Relaxed surfaces of SrNaNi2Ti8N12 (C2/m)

Miller indices refer to the conventional cell with roughly a = 32.5 Å, b = 3.0 Å, c = 5.3 Å, beta = 92.8°. A slab's termination, or an adsorbate's site, needn't be the most stable one. Unless it was free, the lattice is the bulk crystal's, which may come from another functional.

A (100) slab (24 N, 2 Na, 4 Ni, 2 Sr and 16 Ti atoms, net moment 2.1 μB), relaxed in r2SCAN with the first 20 atoms held:
48
Lattice="5.2835 0 0 0 6.096 0 0 0 31.6245" pbc="T T F"
Ti 4.41 1.524 13.12
Ti 4.41 4.572 13.12
Ti 1.762 0 13.178
Ti 1.762 3.048 13.178
N 3.529 0 14.003
N 0.856 1.524 14.023
N 3.529 3.048 14.003
N 0.856 4.572 14.023
Ni 3.216 0 15.809
Ni 1.259 1.524 15.815
Ni 3.216 3.048 15.809
Ni 1.259 4.572 15.815
N 3.619 0 17.601
N 0.946 1.524 17.622
N 3.619 3.048 17.601
N 0.946 4.572 17.622
Ti 2.713 1.524 18.446
Ti 2.713 4.572 18.446
Ti 0.065 0 18.504
Ti 0.065 3.048 18.504
Sr 0.036 0.231 7.797
Na 2.777 3.958 7.813
N 4.396 4.621 9.506
N 1.72 6.078 9.542
N 4.403 1.518 9.582
N 1.756 3.032 9.618
Ti 3.526 3.01 10.476
Ti 0.879 4.572 10.499
Ti 3.48 6.068 10.498
Ti 0.902 1.573 10.555
N 2.626 1.532 11.8
N 5.269 3.04 11.803
N 2.628 4.591 11.799
N 5.262 6.08 11.826
N 1.847 0.02 19.826
N 4.497 1.508 19.799
N 1.849 3.057 19.824
N 4.489 4.564 19.821
Ti 3.595 0.001 21.126
Ti 0.993 1.497 21.126
Ti 3.571 3.099 21.07
Ti 0.948 4.535 21.148
N 0.072 3.043 22.042
N 2.718 4.557 22.007
N 0.078 0.05 22.119
N 2.754 1.506 22.082
Sr 4.439 1.755 23.827
Na 1.696 5.481 23.812

A (100) slab (12 N, 1 Na, 2 Ni, 1 Sr and 8 Ti atoms, net moment 2.2 μB), relaxed in r2SCAN with the first 10 atoms held:
24
Lattice="3.048 0 0 0 5.2835 0 0 0 29.8385" pbc="T T F"
N 0 0.093 12.218
N 1.524 2.724 12.207
Na 0 1.833 14.023
Sr 1.524 4.475 14.023
N 1.524 0.943 15.84
N 0 3.573 15.828
Ti 1.524 2.668 16.826
Ti 0 0.072 16.885
N 0 1.811 18.099
N 1.524 4.468 18.108
N 1.524 0.963 7.766
N 0 3.607 7.754
Ti 0 0.081 8.503
Ti 1.524 2.728 8.488
N 0 1.851 10.002
N 1.524 4.483 9.987
Ti 0 3.606 11.115
Ti 1.524 1.005 11.179
Ti 0 3.592 19.436
Ti 1.524 0.942 19.474
N 0 0.04 20.348
N 1.524 2.72 20.342
Ni 0 0.527 22.129
Ni 1.524 2.272 22.114

A (71-1) slab (60 N, 5 Na, 10 Ni, 5 Sr and 40 Ti atoms, net moment 7.9 μB), relaxed in r2SCAN:
120
Lattice="6.0997 0 0 0.0686 18.4748 0 0 0 26.3797" pbc="T T F"
N 0.05 4.597 7.787
N 3.106 4.554 7.841
Sr 1.614 12.081 7.997
Ti 1.587 5.614 8.225
Ti 4.619 5.629 8.191
N 0.074 7.362 8.34
N 3.118 7.351 8.333
Na 4.626 12.049 8.406
N 0.079 14.173 8.473
N 3.088 14.16 8.477
Ti 1.596 8.664 8.635
Ti 4.655 8.707 8.634
N 0.076 10.113 8.676
N 3.121 10.117 8.666
Ni 0.235 3.041 8.765
Ni 2.752 3.036 8.818
Ti 4.608 15.328 8.832
Ti 1.601 15.367 8.839
N 3.107 16.967 8.956
N 6.154 16.984 8.966
Ti 1.567 18.418 9.212
Ti 4.621 18.404 9.224
N 3.036 1.251 9.271
N 6.074 1.255 9.255
N 4.625 5.753 10.126
N 1.607 5.753 10.173
Ti 0.056 6.878 10.502
Ti 3.113 6.916 10.493
N 1.598 8.571 10.545
N 4.653 8.577 10.539
Ti 3.129 10.225 10.636
Ni 1.335 4.017 10.664
Ti 0.077 10.162 10.651
Sr 0.093 13.339 10.828
Na 3.104 13.337 10.812
N 4.62 15.335 10.777
N 1.589 15.357 10.794
N 1.604 11.419 10.921
N 4.653 11.405 10.971
Ni 4.86 4.259 11.108
Ti 0.065 16.688 11.074
Ti 3.081 16.653 11.083
Ti 6.079 1.433 11.243
N 1.57 18.224 11.172
N 4.626 18.235 11.171
Ti 3.039 1.402 11.259
N 4.542 2.559 11.644
N 1.511 2.535 11.689
N 0.089 7.092 12.448
N 3.103 7.102 12.433
Ti 1.586 8.323 12.735
Ti 4.648 8.253 12.789
N 0.07 9.874 12.866
N 3.132 9.886 12.865
Ti 4.642 11.317 13.043
Ni 5.812 5.425 13.141
Ti 1.624 11.39 13.064
N 3.095 16.681 13.087
N 6.157 16.692 13.082
Ni 3.396 5.473 13.239
Na 1.588 14.686 13.19
Sr 4.638 14.686 13.19
N 0.081 12.692 13.292
N 3.119 12.681 13.298
Ti 1.552 17.982 13.315
Ti 4.634 18.055 13.336
N 3.038 1.024 13.514
N 6.076 1.012 13.514
Ti 1.521 2.575 13.645
Ti 4.559 2.644 13.59
N 3.019 3.806 13.932
N 6.104 3.796 13.946
N 4.665 8.339 14.736
N 1.597 8.363 14.69
Ti 0.069 9.496 15.121
Ti 3.128 9.465 15.136
N 1.606 11.149 15.207
N 4.65 11.138 15.208
Ni 4.347 6.639 15.272
Ti 0.096 12.72 15.296
Ti 3.111 12.685 15.306
N 4.623 17.968 15.409
N 1.572 17.954 15.458
N 1.587 14.016 15.585
N 4.656 14.038 15.602
Na 0.072 16.035 15.568
Sr 3.083 16.034 15.552
Ti 3.03 0.736 15.729
Ti 6.078 0.672 15.744
Ni 1.772 6.881 15.716
N 1.51 2.327 15.835
N 4.554 2.321 15.841
Ti 3.051 4.019 15.877
Ti 6.095 3.982 15.887
N 1.501 5.145 16.206
N 4.582 5.145 16.253
N 0.072 9.647 17.109
N 3.133 9.643 17.125
Ti 1.609 10.954 17.167
Ti 4.655 10.969 17.156
N 0.069 12.406 17.424
N 3.121 12.389 17.414
Ti 1.575 14.006 17.541
Ti 4.668 14.044 17.547
Ni 0.356 7.862 17.561
Ni 2.872 7.857 17.614
N 3.032 0.785 17.704
N 6.086 0.781 17.714
Ti 1.512 2.233 17.745
Ti 4.553 2.191 17.745
N 0.088 15.213 17.903
N 3.097 15.2 17.907
N 3.033 3.536 18.04
N 6.089 3.547 18.046
Na 4.65 17.324 17.973
Ti 1.52 5.284 18.155
Ti 4.588 5.269 18.189
Sr 1.562 17.292 18.383
N 6.101 6.344 18.538
N 3.057 6.301 18.592
